Relaxed surfaces of CeRhNiAs2 (P4/nmm)

Miller indices refer to the conventional cell with roughly a = 4.2 Å, c = 9.7 Å. A slab's termination, or an adsorbate's site, needn't be the most stable one. Unless it was free, the lattice is the bulk crystal's, which may come from another functional.

A (112) slab with O added as an adsorbate (24 As, 12 Ce, 12 Ni, 1 O and 12 Rh atoms, net moment 1.2 μB), relaxed in RPBE with the first 36 atoms held:
61
Lattice="12.1086 0 0 6.0111 11.4356 0 0 0 22.1219" pbc="T T F"
As 6.059 10.229 6.815
As 12.114 10.229 6.815
As 1.67 2.519 6.873
As 4.45 2.502 6.876
As 7.724 2.519 6.873
As 10.504 2.502 6.876
Ni 6.075 4.159 6.986
Ni 12.129 4.159 6.986
Ce 3.05 5.393 7.331
Ce 9.105 5.393 7.331
Ce 9.084 11.224 7.393
Ce 15.139 11.224 7.393
Rh 4.649 8.354 7.54
Rh 7.486 8.362 7.54
Rh 10.704 8.354 7.54
Rh 13.54 8.362 7.54
As 6.075 6.31 7.764
As 12.13 6.31 7.764
Ni 6.103 0.929 7.9
Ni 12.158 0.929 7.9
Ni 3.058 2.613 8.929
Ni 9.112 2.613 8.929
As 9.098 8.664 9.346
As 15.153 8.664 9.346
Ce 6.088 3.667 9.678
Ce 12.142 3.667 9.678
As 1.568 0.903 9.815
As 4.578 0.92 9.806
As 7.622 0.903 9.815
As 10.633 0.92 9.806
Rh 4.538 6.63 9.813
Rh 7.619 6.629 9.809
Rh 10.592 6.63 9.813
Rh 13.674 6.629 9.809
Ce 6.07 9.592 9.944
Ce 12.124 9.592 9.944
As 3.055 4.591 10.262
As 9.118 4.592 10.273
Ni 9.09 10.636 10.689
Ni 15.219 10.613 10.726
Ni 6.096 0.903 11.711
Ni 12.095 0.939 11.701
As 6.014 6.911 11.799
As 12.163 6.968 11.854
Rh 7.471 4.871 12.039
Rh 4.634 4.866 12.086
Rh 10.747 4.903 12.063
Rh 13.577 4.913 12.083
Ce 3.085 2.046 12.233
Ce 9.138 2.04 12.228
Ce 15.178 7.876 12.313
Ce 9.132 7.84 12.522
Ni 12.221 9.133 12.632
As 16.811 10.525 12.669
As 10.528 10.761 12.714
As 13.809 10.816 12.746
As 7.621 10.865 12.652
As 6.086 3.025 12.818
As 12.156 3.047 12.815
Ni 6.383 8.867 13.028
O 7.826 7.927 13.955

A (112) slab with O added as an adsorbate (24 As, 12 Ce, 12 Ni, 1 O and 12 Rh atoms, net moment 2.2 μB), relaxed in RPBE with the first 36 atoms held:
61
Lattice="12.1086 0 0 6.0111 11.4356 0 0 0 22.1219" pbc="T T F"
As 6.059 10.229 6.815
As 12.114 10.229 6.815
As 1.67 2.519 6.873
As 4.45 2.502 6.876
As 7.724 2.519 6.873
As 10.504 2.502 6.876
Ni 6.075 4.159 6.986
Ni 12.129 4.159 6.986
Ce 3.05 5.393 7.331
Ce 9.105 5.393 7.331
Ce 9.084 11.224 7.393
Ce 15.139 11.224 7.393
Rh 4.649 8.354 7.54
Rh 7.486 8.362 7.54
Rh 10.704 8.354 7.54
Rh 13.54 8.362 7.54
As 6.075 6.31 7.764
As 12.13 6.31 7.764
Ni 6.103 0.929 7.9
Ni 12.158 0.929 7.9
Ni 3.058 2.613 8.929
Ni 9.112 2.613 8.929
As 9.098 8.664 9.346
As 15.153 8.664 9.346
Ce 6.088 3.667 9.678
Ce 12.142 3.667 9.678
As 1.568 0.903 9.815
As 4.578 0.92 9.806
As 7.622 0.903 9.815
As 10.633 0.92 9.806
Rh 4.538 6.63 9.813
Rh 7.619 6.629 9.809
Rh 10.592 6.63 9.813
Rh 13.674 6.629 9.809
Ce 6.07 9.592 9.944
Ce 12.124 9.592 9.944
As 3.059 4.589 10.266
As 9.113 4.592 10.27
Ni 9.098 10.657 10.684
Ni 15.152 10.65 10.689
Ni 6.1 0.91 11.711
Ni 12.146 0.908 11.711
As 6.054 6.955 11.835
As 12.163 6.954 11.835
Rh 7.465 4.871 12.037
Rh 10.767 4.863 12.037
Rh 4.647 4.905 12.08
Rh 13.585 4.912 12.079
Ce 3.073 2.03 12.241
Ce 9.127 2.058 12.223
Ce 15.162 7.869 12.306
Ni 6.051 9.127 12.589
Ni 12.174 9.127 12.59
Ce 9.108 7.798 12.711
As 7.681 10.788 12.713
As 10.515 10.77 12.711
As 6.058 3.029 12.804
As 12.189 3.028 12.804
As 13.784 10.787 12.753
As 16.519 10.767 12.753
O 9.109 7.208 14.421

A (112) slab (24 As, 12 Ce, 12 Ni and 12 Rh atoms), relaxed in RPBE with the first 36 atoms held:
60
Lattice="12.1086 0 0 6.0111 11.4356 0 0 0 22.1219" pbc="T T F"
As 6.059 10.229 6.815
As 12.114 10.229 6.815
As 1.67 2.519 6.873
As 4.45 2.502 6.876
As 7.724 2.519 6.873
As 10.504 2.502 6.876
Ni 6.075 4.159 6.986
Ni 12.129 4.159 6.986
Ce 3.05 5.393 7.331
Ce 9.105 5.393 7.331
Ce 9.084 11.224 7.393
Ce 15.139 11.224 7.393
Rh 4.649 8.354 7.54
Rh 7.486 8.362 7.54
Rh 10.704 8.354 7.54
Rh 13.54 8.362 7.54
As 6.075 6.31 7.764
As 12.13 6.31 7.764
Ni 6.103 0.929 7.9
Ni 12.158 0.929 7.9
Ni 3.058 2.613 8.929
Ni 9.112 2.613 8.929
As 9.098 8.664 9.346
As 15.153 8.664 9.346
Ce 6.088 3.667 9.678
Ce 12.142 3.667 9.678
As 1.568 0.903 9.815
As 4.578 0.92 9.806
As 7.622 0.903 9.815
As 10.633 0.92 9.806
Rh 4.538 6.63 9.813
Rh 7.619 6.629 9.809
Rh 10.592 6.63 9.813
Rh 13.674 6.629 9.809
Ce 6.07 9.592 9.944
Ce 12.124 9.592 9.944
As 3.059 4.594 10.276
As 9.113 4.594 10.276
Ni 9.1 10.645 10.694
Ni 15.154 10.645 10.695
Ni 6.094 0.893 11.719
Ni 12.148 0.894 11.719
As 6.082 6.949 11.857
As 12.136 6.949 11.857
Rh 4.67 4.896 12.083
Rh 7.507 4.904 12.082
Rh 10.725 4.895 12.083
Rh 13.562 4.905 12.082
Ce 3.073 2.035 12.229
Ce 9.127 2.036 12.228
Ce 9.108 7.866 12.291
Ce 15.163 7.866 12.29
Ni 6.086 9.106 12.625
Ni 12.143 9.105 12.625
As 6.097 3.028 12.805
As 12.153 3.029 12.805
As 10.484 10.736 12.755
As 16.538 10.738 12.757
As 7.712 10.759 12.751
As 13.767 10.759 12.752

A (112) slab with CO added as an adsorbate (24 As, 1 C, 12 Ce, 12 Ni, 1 O and 12 Rh atoms, net moment 3.3 μB), relaxed in RPBE with the first 36 atoms held:
62
Lattice="12.1086 0 0 6.0111 11.4356 0 0 0 22.1219" pbc="T T F"
As 6.059 10.229 6.815
As 12.114 10.229 6.815
As 1.67 2.519 6.873
As 4.45 2.502 6.876
As 7.724 2.519 6.873
As 10.504 2.502 6.876
Ni 6.075 4.159 6.986
Ni 12.129 4.159 6.986
Ce 3.05 5.393 7.331
Ce 9.105 5.393 7.331
Ce 9.084 11.224 7.393
Ce 15.139 11.224 7.393
Rh 4.649 8.354 7.54
Rh 7.486 8.362 7.54
Rh 10.704 8.354 7.54
Rh 13.54 8.362 7.54
As 6.075 6.31 7.764
As 12.13 6.31 7.764
Ni 6.103 0.929 7.9
Ni 12.158 0.929 7.9
Ni 3.058 2.613 8.929
Ni 9.112 2.613 8.929
As 9.098 8.664 9.346
As 15.153 8.664 9.346
Ce 6.088 3.667 9.678
Ce 12.142 3.667 9.678
As 1.568 0.903 9.815
As 4.578 0.92 9.806
As 7.622 0.903 9.815
As 10.633 0.92 9.806
Rh 4.538 6.63 9.813
Rh 7.619 6.629 9.809
Rh 10.592 6.63 9.813
Rh 13.674 6.629 9.809
Ce 6.07 9.592 9.944
Ce 12.124 9.592 9.944
As 9.112 4.603 10.223
As 3.058 4.596 10.337
Ni 15.153 10.649 10.692
Ni 9.098 10.656 10.699
Ni 6.125 0.911 11.713
Ni 12.121 0.909 11.714
As 6.127 6.979 11.861
As 12.09 6.981 11.86
Rh 4.824 4.898 12.027
Rh 13.406 4.906 12.027
Ce 3.072 2.045 12.215
Ce 9.125 2.039 12.247
Rh 7.686 4.985 12.27
Rh 10.545 4.98 12.272
Ce 15.16 7.847 12.276
Ce 9.105 8.023 12.371
Ni 6.044 9.139 12.614
Ni 12.17 9.14 12.614
As 7.676 10.801 12.738
As 10.516 10.789 12.741
As 6.179 3.039 12.794
As 12.067 3.039 12.796
As 13.795 10.773 12.771
As 16.506 10.758 12.773
C 9.116 5.539 13.573
O 9.117 6.195 14.595

A (112) slab with CO added as an adsorbate (24 As, 1 C, 12 Ce, 12 Ni, 1 O and 12 Rh atoms, net moment 2.8 μB), relaxed in RPBE with the first 36 atoms held:
62
Lattice="12.1086 0 0 6.0111 11.4356 0 0 0 22.1219" pbc="T T F"
As 6.059 10.229 6.815
As 12.114 10.229 6.815
As 1.67 2.519 6.873
As 4.45 2.502 6.876
As 7.724 2.519 6.873
As 10.504 2.502 6.876
Ni 6.075 4.159 6.986
Ni 12.129 4.159 6.986
Ce 3.05 5.393 7.331
Ce 9.105 5.393 7.331
Ce 9.084 11.224 7.393
Ce 15.139 11.224 7.393
Rh 4.649 8.354 7.54
Rh 7.486 8.362 7.54
Rh 10.704 8.354 7.54
Rh 13.54 8.362 7.54
As 6.075 6.31 7.764
As 12.13 6.31 7.764
Ni 6.103 0.929 7.9
Ni 12.158 0.929 7.9
Ni 3.058 2.613 8.929
Ni 9.112 2.613 8.929
As 9.098 8.664 9.346
As 15.153 8.664 9.346
Ce 6.088 3.667 9.678
Ce 12.142 3.667 9.678
As 1.568 0.903 9.815
As 4.578 0.92 9.806
As 7.622 0.903 9.815
As 10.633 0.92 9.806
Rh 4.538 6.63 9.813
Rh 7.619 6.629 9.809
Rh 10.592 6.63 9.813
Rh 13.674 6.629 9.809
Ce 6.07 9.592 9.944
Ce 12.124 9.592 9.944
As 3.058 4.59 10.282
As 9.13 4.591 10.257
Ni 9.091 10.651 10.696
Ni 15.153 10.651 10.691
Ni 6.102 0.903 11.725
Ni 12.13 0.911 11.699
As 12.132 6.959 11.841
As 6.089 6.96 11.859
Rh 4.696 4.9 12.067
Rh 7.521 4.907 12.101
Rh 13.542 4.944 12.07
Ce 3.07 2.034 12.227
Ce 9.121 2.052 12.231
Ce 9.08 7.936 12.315
Ce 15.163 7.866 12.286
Rh 10.524 5.06 12.366
Ni 6.07 9.118 12.629
Ni 12.153 9.113 12.611
As 12.15 3.055 12.737
As 10.49 10.746 12.739
As 7.682 10.79 12.744
As 6.1 3.032 12.794
As 13.779 10.766 12.758
As 16.533 10.759 12.751
C 9.915 5.378 14.104
O 9.595 5.561 15.218
